Relaxed crystal structures

Ca5VO6 (C2/m), relaxed in HSE06:
{"group": "C2/m", "cell": {"a": 5.77, "b": 9.994, "c": 5.761, "beta": 109.48}, "sites": [["Ca", "2a", 0, 0, 0], ["Ca", "4g", 0, 0.3359, 0], ["Ca", "4h", 0, 0.167, 0.5], ["V", "2d", 0, 0.5, 0.5], ["O", "4i", 0.2594, 0, 0.742], ["O", "8j", 0.2424, 0.3392, 0.7448]]}

Ca5VO6 (C2/m), relaxed in HSE06:
{"group": "C2/m", "cell": {"a": 14.521, "b": 3.333, "c": 6.654, "beta": 103.22}, "sites": [["V", "2a", 0, 0, 0], ["Ca", "2c", 0, 0, 0.5], ["Ca", "4i", 0.3365, 0, 0.1635], ["Ca", "4i", 0.3354, 0, 0.6719], ["O", "4i", 0.1606, 0, 0.0795], ["O", "4i", 0.1651, 0, 0.5841], ["O", "4i", 0.5001, 0, 0.2348]]}

Ca4MnO5 (I4/m), relaxed in HSE06:
{"group": "I4/m", "cell": {"a": 7.455, "c": 4.746}, "sites": [["Ca", "8h", 0.2029, 0.3992, 0], ["Mn", "2a", 0, 0, 0], ["O", "2b", 0, 0, 0.5], ["O", "8h", 0.0955, 0.7083, 0]]}

Ca4MnO5 (C2/m), relaxed in HSE06:
{"group": "C2/m", "cell": {"a": 11.067, "b": 3.342, "c": 8.18, "beta": 119.39}, "sites": [["Mn", "2a", 0, 0, 0], ["Ca", "4i", 0.2024, 0, 0.8032], ["Ca", "4i", 0.4019, 0, 0.6065], ["O", "2c", 0, 0, 0.5], ["O", "4i", 0.1968, 0, 0.2932], ["O", "4i", 0.404, 0, 0.0945]]}

Ca2Fe7O11 (C2/m), relaxed in HSE06:
{"group": "C2/m", "cell": {"a": 10.075, "b": 3.038, "c": 14.073, "beta": 100.98}, "sites": [["Ca", "4i", 0.4171, 0, 0.7751], ["Fe", "2a", 0, 0, 0], ["Fe", "4i", 0.1247, 0, 0.4503], ["Fe", "4i", 0.2928, 0, 0.1006], ["Fe", "4i", 0.3662, 0, 0.3557], ["O", "2d", 0, 0.5, 0.5], ["O", "4i", 0.0084, 0, 0.6718], ["O", "4i", 0.0649, 0, 0.8781], ["O", "4i", 0.2365, 0, 0.5905], ["O", "4i", 0.2556, 0, 0.2285], ["O", "4i", 0.3348, 0, 0.9505]]}
